Relaxed structures: I4/mcm Ni2B(110) on P4/mbm YB4(100)

2 cells of Ni2B(110) on 1 of YB4(100), with [1-1-1] along [001]; the film is strained by +0.6% and −3.1% in the plane and +1.2% along its normal. The learned potential PET-MAD placed the film on the substrate, for up to three pairs of terminations. DFT then relaxed up to 6 Å on each side of the interface, with the rest of the substrate held and the rest of the film rigid, and the same atoms of each slab alone.

The interface (48 B, 32 Ni and 8 Y atoms), relaxed in r2SCAN+rVV10:
88
Lattice="4.0133 0 0 0 7.0959 0 0 0 40.96" pbc="T T F"
Y 4.008 1.333 6.816
B 2.003 3.116 6.795
B 2.005 4.752 7.625
B 2.007 6.424 7.59
B 0.814 3.529 7.973
B 3.195 3.53 7.974
B 2.003 2.279 8.366
B 2.002 0.596 8.652
B 2.005 3.784 9.263
Y 4.012 5.738 9.274
B 2.007 0.262 10.345
Y 4.012 2.272 10.271
B 2.007 4.177 10.938
B 2.006 5.851 11.308
B 0.811 0.001 11.57
B 3.203 0 11.57
B 2.007 1.249 11.843
B 2.007 2.929 12.188
B 2.007 6.823 12.819
Y 0 4.841 12.863
Y 0 1.293 13.824
B 2.007 3.275 13.869
B 2.007 6.477 14.499
B 2.006 4.79 14.848
B 0.815 3.542 15.116
B 3.198 3.543 15.114
B 2.007 2.296 15.38
B 2.006 0.615 15.729
B 2.009 3.806 16.361
Y 4.011 5.808 16.397
B 2.004 0.268 17.413
Y 4.007 2.22 17.413
B 2.015 4.157 18.036
B 2.005 5.866 18.345
B 0.814 0.019 18.702
B 3.192 0.02 18.698
B 2.004 1.251 18.963
B 2.004 2.927 19.291
Y 0.007 4.755 19.769
B 1.998 6.821 19.939
Ni 0.012 2.244 21.403
Ni 2.006 3.391 21.372
Ni 0.043 6.989 21.409
Ni 2.039 5.765 21.599
Ni 2.028 1.026 22.388
Ni 0.023 4.569 22.534
B 0.011 1.046 23.112
B 3.039 2.781 23.103
B 2.047 4.511 23.196
B 0.974 6.395 23.168
Ni 1.043 2.77 23.716
Ni 3.023 6.369 23.759
Ni 1.031 0.432 24.895
Ni 3.028 1.618 24.878
Ni 3.041 3.965 24.912
Ni 1.02 5.169 24.907
Ni 1.024 2.795 26.068
Ni 3.031 6.344 26.084
B 0.021 1.02 26.649
B 2.028 4.568 26.649
B 3.031 2.795 26.658
B 1.024 6.343 26.658
Ni 2.027 1.022 27.247
Ni 0.021 4.569 27.247
Ni 0.028 2.197 28.415
Ni 2.023 3.392 28.416
Ni 2.034 5.745 28.415
Ni 0.016 6.939 28.416
Ni 2.028 1.021 29.584
Ni 0.021 4.569 29.584
B 0.021 1.022 30.175
B 3.033 2.793 30.165
B 2.027 4.57 30.175
B 1.026 6.341 30.165
Ni 1.028 2.798 30.77
Ni 3.034 6.346 30.77
Ni 1.032 0.426 31.913
Ni 3.027 1.618 31.911
Ni 3.039 3.974 31.913
Ni 1.02 5.166 31.911
Ni 1.024 2.794 33.137
Ni 3.031 6.342 33.137
B 0.022 1.019 33.664
B 3.033 2.795 33.678
B 2.029 4.567 33.664
B 1.026 6.343 33.678
Ni 2.03 1.022 34.202
Ni 0.023 4.569 34.202

The slab of P4/mbm YB4(100) alone (32 B and 8 Y atoms), relaxed in r2SCAN+rVV10:
40
Lattice="4.0133 0 0 0 7.0959 0 0 0 26.88" pbc="T T F"
Y 4.008 1.333 6.917
B 2.003 3.116 6.896
B 2.005 4.752 7.726
B 2.007 6.424 7.691
B 0.814 3.529 8.074
B 3.195 3.53 8.075
B 2.003 2.279 8.467
B 2.002 0.596 8.753
B 2.005 3.784 9.364
Y 4.012 5.738 9.375
B 2.007 0.262 10.446
Y 4.012 2.272 10.372
B 2.007 4.177 11.039
B 2.006 5.851 11.409
B 0.811 0.001 11.671
B 3.203 0 11.672
B 2.007 1.249 11.944
B 2.007 2.929 12.29
B 2.007 6.823 12.92
Y 0 4.841 12.964
Y 0 1.293 13.926
B 2.007 3.275 13.97
B 2.007 6.477 14.6
B 2.007 4.79 14.938
B 0.816 3.541 15.222
B 3.198 3.541 15.222
B 2.007 2.292 15.473
B 2.007 0.618 15.84
B 2.007 3.823 16.448
Y 0 5.801 16.505
B 2.007 0.233 17.535
Y 0.001 2.205 17.548
B 2.007 4.165 18.126
B 2.007 5.836 18.433
B 0.82 7.073 18.826
B 3.194 7.073 18.826
B 2.007 1.21 19.162
B 2.007 2.872 19.17
Y 0 4.924 20.006
B 2.007 6.654 20.015

The strained slab of I4/mcm Ni2B(110) alone (16 B and 32 Ni atoms), relaxed in r2SCAN+rVV10:
48
Lattice="4.0133 0 0 0 7.0959 0 0 0 25.92" pbc="T T F"
Ni 0.017 2.162 6.614
Ni 2.039 3.374 6.613
Ni 2.024 5.71 6.614
Ni 0.032 6.922 6.613
Ni 2.031 0.994 7.545
Ni 0.025 4.542 7.545
B 3.035 2.768 8.238
B 1.028 6.316 8.238
B 0.025 0.994 8.252
B 2.031 4.542 8.252
Ni 1.028 2.768 8.851
Ni 3.035 6.316 8.851
Ni 1.036 0.397 9.99
Ni 3.028 1.59 9.99
Ni 3.042 3.945 9.99
Ni 1.021 5.138 9.99
Ni 1.028 2.768 11.178
Ni 3.035 6.316 11.178
B 0.025 0.993 11.743
B 2.032 4.54 11.743
B 3.035 2.768 11.753
B 1.028 6.315 11.753
Ni 2.032 0.994 12.341
Ni 0.025 4.542 12.341
Ni 0.032 2.17 13.509
Ni 2.027 3.364 13.51
Ni 2.038 5.718 13.509
Ni 0.02 6.912 13.51
Ni 2.032 0.994 14.678
Ni 0.025 4.542 14.678
B 0.025 0.995 15.269
B 3.037 2.766 15.259
B 2.031 4.543 15.269
B 1.031 6.314 15.259
Ni 1.032 2.771 15.864
Ni 3.039 6.319 15.864
Ni 1.036 0.399 17.007
Ni 3.031 1.591 17.005
Ni 3.043 3.947 17.007
Ni 1.024 5.139 17.005
Ni 1.028 2.767 18.231
Ni 3.035 6.315 18.231
B 0.026 0.992 18.759
B 3.037 2.768 18.772
B 2.033 4.54 18.759
B 1.03 6.316 18.772
Ni 2.034 0.994 19.296
Ni 0.028 4.542 19.296

The interface (48 B, 32 Ni and 8 Y atoms), relaxed in r2SCAN+rVV10:
88
Lattice="4.0133 0 0 0 7.0959 0 0 0 40.32" pbc="T T F"
Y 4.008 1.333 6.542
B 2.003 3.116 6.521
B 2.007 6.424 7.316
B 2.005 4.752 7.351
B 0.814 3.529 7.699
B 3.195 3.53 7.7
B 2.003 2.279 8.092
B 2.002 0.596 8.378
B 2.005 3.784 8.989
Y 4.012 5.738 9
Y 4.012 2.272 9.997
B 2.007 0.262 10.071
B 2.007 4.177 10.664
B 2.006 5.851 11.034
B 0.811 0.001 11.296
B 3.203 0 11.297
B 2.007 1.249 11.569
B 2.007 2.929 11.915
B 2.007 6.823 12.545
Y 0 4.841 12.589
Y 0 1.293 13.551
B 2.007 3.275 13.595
B 2.007 6.477 14.225
B 2.006 4.793 14.566
B 0.814 3.546 14.834
B 3.2 3.546 14.833
B 2.008 2.298 15.112
B 2.012 0.609 15.479
B 2.007 3.825 16.073
Y 0.001 5.81 16.129
Y 4.003 2.206 17.094
B 2.009 0.265 17.176
B 2.009 4.184 17.74
B 2.006 5.882 18.128
B 0.812 0.038 18.485
B 3.196 0.036 18.49
B 1.998 1.282 18.674
B 1.98 2.942 18.92
Y 0.008 4.678 19.432
B 1.992 6.897 19.731
Ni 1.844 3.227 21.004
Ni 3.914 6.918 20.981
B 1.91 6.654 21.492
B 0.746 1.625 21.701
B 3.823 3.225 21.682
B 2.829 4.879 21.766
Ni 2.798 1.46 22.237
Ni 0.812 5.027 22.233
Ni 0.834 0.295 23.314
Ni 0.837 2.652 23.45
Ni 2.842 6.181 23.364
Ni 2.816 3.812 23.467
Ni 2.833 1.448 24.579
Ni 0.826 5.015 24.585
B 1.821 6.788 25.135
B 0.832 1.437 25.157
B 3.842 3.224 25.185
B 2.828 5.019 25.173
Ni 3.831 6.78 25.741
Ni 1.831 3.231 25.762
Ni 1.833 0.86 26.923
Ni 3.828 2.054 26.925
Ni 3.84 4.408 26.923
Ni 1.821 5.602 26.925
Ni 1.826 3.232 28.093
Ni 3.833 6.78 28.093
B 0.823 1.456 28.682
B 3.833 3.232 28.691
B 2.83 5.005 28.682
B 1.826 6.78 28.691
Ni 2.83 1.458 29.279
Ni 0.823 5.006 29.279
Ni 0.817 0.279 30.447
Ni 0.829 2.636 30.448
Ni 2.824 3.827 30.447
Ni 2.835 6.184 30.448
Ni 2.829 1.458 31.581
Ni 0.822 5.006 31.581
B 0.821 1.459 32.2
B 3.832 3.233 32.197
B 2.828 5.007 32.2
B 1.825 6.781 32.197
Ni 1.827 3.234 32.887
Ni 3.834 6.782 32.887
Ni 1.827 0.863 33.817
Ni 3.831 2.058 33.818
Ni 3.834 4.411 33.817
Ni 1.825 5.606 33.818

The strained slab of I4/mcm Ni2B(110) alone (16 B and 32 Ni atoms), relaxed in r2SCAN+rVV10:
48
Lattice="4.0133 0 0 0 7.0959 0 0 0 25.92" pbc="T T F"
Ni 1.825 3.216 6.618
Ni 3.832 6.763 6.618
B 0.822 1.441 7.139
B 3.832 3.216 7.143
B 2.829 4.989 7.139
B 1.826 6.764 7.143
Ni 2.829 1.442 7.693
Ni 0.822 4.99 7.693
Ni 0.815 0.265 8.897
Ni 0.83 2.618 8.897
Ni 2.821 3.813 8.897
Ni 2.837 6.166 8.897
Ni 2.829 1.441 10.049
Ni 0.823 4.989 10.049
B 0.822 1.441 10.643
B 3.833 3.215 10.633
B 2.829 4.989 10.643
B 1.826 6.763 10.633
Ni 1.826 3.215 11.242
Ni 3.833 6.763 11.242
Ni 1.832 0.843 12.404
Ni 3.827 2.038 12.406
Ni 3.839 4.391 12.404
Ni 1.821 5.586 12.406
Ni 1.826 3.216 13.574
Ni 3.832 6.764 13.574
B 0.823 1.44 14.163
B 3.832 3.215 14.172
B 2.829 4.988 14.163
B 1.825 6.763 14.172
Ni 2.829 1.442 14.76
Ni 0.822 4.99 14.76
Ni 0.816 0.263 15.928
Ni 0.828 2.619 15.929
Ni 2.823 3.811 15.928
Ni 2.834 6.168 15.929
Ni 2.828 1.442 17.062
Ni 0.821 4.99 17.062
B 0.82 1.442 17.681
B 3.831 3.216 17.677
B 2.827 4.99 17.681
B 1.824 6.764 17.677
Ni 1.826 3.218 18.368
Ni 3.833 6.766 18.368
Ni 1.826 0.847 19.298
Ni 3.83 2.042 19.299
Ni 3.833 4.395 19.298
Ni 1.824 5.59 19.299
